Relaxed structures: Fm-3m TaN(100) on P6/mmm LaZn5(11-21)

5 cells of TaN(100) on 1 of LaZn5(11-21), with [031] along [1-213]; the film is strained by +1.5% and −4.5% in the plane and +1.0% along its normal. The learned potential PET-MAD placed the film on the substrate, for up to three pairs of terminations. DFT then relaxed up to 6 Å on each side of the interface, with the rest of the substrate held and the rest of the film rigid, and the same atoms of each slab alone.

The interface (6 La, 30 N, 30 Ta and 30 Zn atoms), relaxed in r2SCAN+rVV10:
96
Lattice="6.8383 0 0 -0.4188 6.8255 0 0 0 40.32" pbc="T T F"
Zn 3.077 1.483 7.409
Zn 5.119 3.65 7.404
La 0.441 6.009 7.509
Zn 0.629 2.509 7.573
Zn 3.943 6.038 7.574
Zn 2.797 3.796 8.542
La 5.131 1.602 9.721
Zn 1.721 1.544 9.753
Zn 0.475 3.886 9.797
Zn 4.979 5.005 9.753
Zn 2.562 6.107 9.795
Zn 0.218 6.223 10.895
Zn 2.782 0.602 12.017
Zn 0.425 1.75 12.001
La 2.597 3.989 12.018
Zn 5.984 4.008 12.017
Zn 4.696 6.288 12.004
Zn 4.908 1.816 13.119
Zn 2.559 1.881 14.255
Zn 0.209 3.019 14.255
Zn 4.699 4.156 14.255
La 0 6.432 14.255
Zn 3.419 6.432 14.255
Zn 2.36 4.231 15.413
Zn 1.252 2.015 16.54
La 4.745 2.001 16.456
Zn -0.01 4.295 16.544
Zn 2.135 6.589 16.506
Zn 4.483 5.444 16.591
Zn -0.211 6.641 17.656
Zn 2.406 1.081 18.777
La 2.143 4.48 18.792
Zn 5.678 4.504 18.93
Zn 4.331 6.757 18.935
Zn 0.064 2.076 18.962
Zn 4.386 2.4 19.468
N 1.216 0.44 21.348
N 2.195 4.624 21.369
N 4.864 6.111 21.365
Ta 1.708 2.494 21.527
Ta 2.817 6.7 21.528
Ta 6.08 1.199 21.641
N 3.939 1.907 21.574
Ta 0.031 5.35 21.592
N 6.473 3.285 21.733
Ta 4.36 4.053 21.658
Ta 1.145 0.595 23.628
Ta 2.365 4.668 23.58
Ta 4.942 5.994 23.635
Ta 3.628 1.941 23.672
Ta 6.428 3.307 23.814
N 5.832 1.261 23.87
N 0.255 5.321 23.879
N 2.851 6.697 23.898
N 1.633 2.683 23.968
N 4.394 3.926 23.959
N 1.202 0.54 25.869
N 3.855 1.888 25.889
N 2.319 4.626 25.875
N 4.984 5.978 25.872
N 6.509 3.257 25.997
Ta 5.964 1.191 26.215
Ta 1.79 2.576 26.219
Ta 4.42 3.934 26.219
Ta 0.264 5.313 26.214
Ta 2.907 6.656 26.206
Ta 0.914 0.75 28.191
Ta 3.565 2.115 28.191
Ta 6.217 3.48 28.191
Ta 2.03 4.845 28.191
Ta 4.682 6.21 28.191
N 2.997 0.07 28.426
N 5.648 1.436 28.426
N 1.462 2.801 28.426
N 4.113 4.166 28.426
N -0.074 5.531 28.426
N 0.956 0.72 30.424
N 3.608 2.085 30.424
N 6.259 3.45 30.424
N 2.072 4.816 30.424
N 4.724 6.181 30.424
Ta 3.052 0.038 30.686
Ta 5.703 1.403 30.686
Ta 1.517 2.768 30.686
Ta 4.168 4.133 30.686
Ta -0.019 5.498 30.686
Ta 0.933 0.742 32.62
Ta 3.585 2.107 32.62
Ta 6.236 3.472 32.62
Ta 2.049 4.837 32.62
Ta 4.701 6.202 32.62
N 3.025 0.059 32.99
N 5.677 1.424 32.99
N 1.49 2.789 32.99
N 4.142 4.155 32.99
N -0.045 5.52 32.99

The strained slab of Fm-3m TaN(100) alone (30 N and 30 Ta atoms), relaxed in r2SCAN+rVV10:
60
Lattice="6.8383 0 0 -0.4188 6.8255 0 0 0 25.6" pbc="T T F"
N 1.233 0.714 6.969
N 3.884 2.079 6.969
N 6.536 3.444 6.969
N 2.349 4.809 6.969
N 5.001 6.174 6.969
Ta 3.332 0.033 7.376
Ta 5.984 1.398 7.376
Ta 1.797 2.763 7.376
Ta 4.449 4.128 7.376
Ta 0.262 5.494 7.376
Ta 1.177 0.731 9.313
Ta 3.828 2.096 9.313
Ta 6.48 3.461 9.313
Ta 2.293 4.826 9.313
Ta 4.944 6.191 9.313
N 3.272 0.048 9.545
N 5.924 1.413 9.545
N 1.737 2.778 9.545
N 4.389 4.143 9.545
N 0.202 5.508 9.545
N 1.25 0.687 11.518
N 3.901 2.052 11.518
N 6.553 3.417 11.518
N 2.366 4.782 11.518
N 5.018 6.148 11.518
Ta 6.016 1.363 11.851
Ta 1.829 2.728 11.851
Ta 4.481 4.093 11.851
Ta 0.294 5.458 11.851
Ta 2.946 6.823 11.851
Ta 0.953 0.901 13.814
Ta 3.605 2.266 13.814
Ta 6.256 3.631 13.814
Ta 2.069 4.996 13.814
Ta 4.721 6.361 13.814
N 3.036 0.221 14.049
N 5.688 1.587 14.049
N 1.501 2.952 14.049
N 4.152 4.317 14.049
N -0.034 5.682 14.049
N 0.995 0.871 16.048
N 3.647 2.236 16.048
N 6.298 3.601 16.048
N 2.112 4.966 16.048
N 4.763 6.332 16.048
Ta 3.091 0.189 16.309
Ta 5.743 1.554 16.309
Ta 1.556 2.919 16.309
Ta 4.207 4.284 16.309
Ta 0.021 5.649 16.309
Ta 0.972 0.893 18.243
Ta 3.624 2.258 18.243
Ta 6.275 3.623 18.243
Ta 2.089 4.988 18.243
Ta 4.74 6.353 18.243
N 3.065 0.21 18.613
N 5.716 1.575 18.613
N 1.529 2.941 18.613
N 4.181 4.306 18.613
N -0.006 5.671 18.613

The interface (6 La, 30 N, 30 Ta and 30 Zn atoms), relaxed in r2SCAN+rVV10:
96
Lattice="6.8383 0 0 -0.4188 6.8255 0 0 0 40.32" pbc="T T F"
Zn 2.89 3.696 7.182
Zn 0.421 3.9 7.84
Zn 2.548 6.157 7.838
Zn 1.786 1.58 7.913
La 5.145 1.587 7.854
Zn 4.94 4.93 7.911
Zn 0.221 6.219 8.973
Zn 0.418 1.73 10.146
Zn 4.717 6.297 10.147
Zn 2.808 0.614 10.159
La 2.544 4.04 10.219
Zn 5.973 3.982 10.158
Zn 4.915 1.808 11.275
Zn 2.559 1.881 12.407
Zn 0.209 3.019 12.407
Zn 4.699 4.156 12.407
La 0 6.432 12.407
Zn 3.419 6.432 12.407
Zn 2.349 4.222 13.543
La 4.663 2.011 14.632
Zn 1.306 2.022 14.663
Zn -0.005 4.276 14.699
Zn 4.475 5.417 14.688
Zn 2.134 6.553 14.699
Zn -0.222 6.655 15.797
Zn -0.042 2.235 16.822
Zn 4.215 6.717 16.94
Zn 2.31 1.086 16.956
La 2.17 4.423 16.975
Zn 5.573 4.468 16.983
Zn 4.449 2.239 18.045
La 6.811 0.196 19.101
Zn 3.34 0.054 19.212
Zn -0.175 3.534 19.165
Zn 4.278 4.585 19.253
Zn 2.269 2.462 19.422
N 6.778 0.426 21.644
N 2.532 1.897 21.637
N 5.208 3.162 21.597
N 1.144 4.57 21.671
Ta 4.609 1.178 21.798
Ta 0.437 2.548 21.793
Ta 5.878 5.114 21.803
Ta 1.713 6.641 21.818
Ta 3.176 3.896 21.857
N 3.816 5.906 21.851
Ta -0.011 0.481 23.825
Ta 2.641 1.805 23.859
Ta 5.268 3.195 23.851
Ta 0.986 4.581 23.882
Ta 3.57 5.967 23.951
N 4.758 1.113 24.127
N 0.553 2.503 24.143
N 3.149 3.88 24.108
N 5.732 5.295 24.129
N 1.556 6.615 24.201
N -0.007 0.436 26.113
N 2.658 1.798 26.107
N 5.302 3.167 26.104
N 1.104 4.529 26.125
N 3.758 5.899 26.157
Ta 4.772 1.116 26.44
Ta 0.583 2.47 26.433
Ta 3.225 3.838 26.436
Ta 5.868 5.213 26.428
Ta 1.686 6.577 26.446
Ta 6.534 0.654 28.413
Ta 2.347 2.019 28.413
Ta 4.998 3.384 28.413
Ta 0.812 4.749 28.413
Ta 3.463 6.114 28.413
N 4.43 1.34 28.649
N 0.243 2.705 28.649
N 2.895 4.07 28.649
N 5.546 5.435 28.649
N 1.36 6.8 28.649
N 6.576 0.624 30.647
N 2.389 1.989 30.647
N 5.041 3.354 30.647
N 0.854 4.72 30.647
N 3.506 6.085 30.647
Ta 4.485 1.307 30.909
Ta 0.298 2.672 30.909
Ta 2.95 4.037 30.909
Ta 5.601 5.402 30.909
Ta 1.415 6.768 30.909
Ta 6.553 0.646 32.843
Ta 2.366 2.011 32.843
Ta 5.018 3.376 32.843
Ta 0.831 4.741 32.843
Ta 3.482 6.106 32.843
N 4.458 1.329 33.213
N 0.272 2.694 33.213
N 2.923 4.059 33.213
N 5.575 5.424 33.213
N 1.388 6.789 33.213
